Relaxed crystal structures

RuGe (Pnma), relaxed in r2SCAN:
{"group": "Pnma", "cell": {"a": 5.929, "b": 3.074, "c": 6.455}, "sites": [["Ru", "4c", 0.0085, 0.25, 0.1968], ["Ge", "4c", 0.1901, 0.25, 0.5562]]}

MoGe (Pnma), relaxed in r2SCAN:
{"group": "Pnma", "cell": {"a": 6.013, "b": 3.251, "c": 6.595}, "sites": [["Mo", "4c", 0.0067, 0.25, 0.1713], ["Ge", "4c", 0.1695, 0.25, 0.5624]]}

NbGe (Pnma), relaxed in r2SCAN:
{"group": "Pnma", "cell": {"a": 6.25, "b": 3.356, "c": 6.846}, "sites": [["Nb", "4c", 0.005, 0.25, 0.1746], ["Ge", "4c", 0.1693, 0.25, 0.5599]]}

TcGe (Pnma), relaxed in r2SCAN:
{"group": "Pnma", "cell": {"a": 5.921, "b": 3.181, "c": 6.433}, "sites": [["Tc", "4c", 0.0111, 0.25, 0.1798], ["Ge", "4c", 0.1765, 0.25, 0.562]]}

VGe (Pnma), relaxed in r2SCAN:
{"group": "Pnma", "cell": {"a": 5.925, "b": 3.269, "c": 6.573}, "sites": [["V", "4c", 0.0001, 0.25, 0.178], ["Ge", "4c", 0.1792, 0.25, 0.5671]]}

MgGe (Pnma), relaxed in r2SCAN:
{"group": "Pnma", "cell": {"a": 8.115, "b": 3.721, "c": 5.282}, "sites": [["Mg", "4c", 0.1603, 0.25, 0.1181], ["Ge", "4c", 0.0698, 0.25, 0.6217]]}
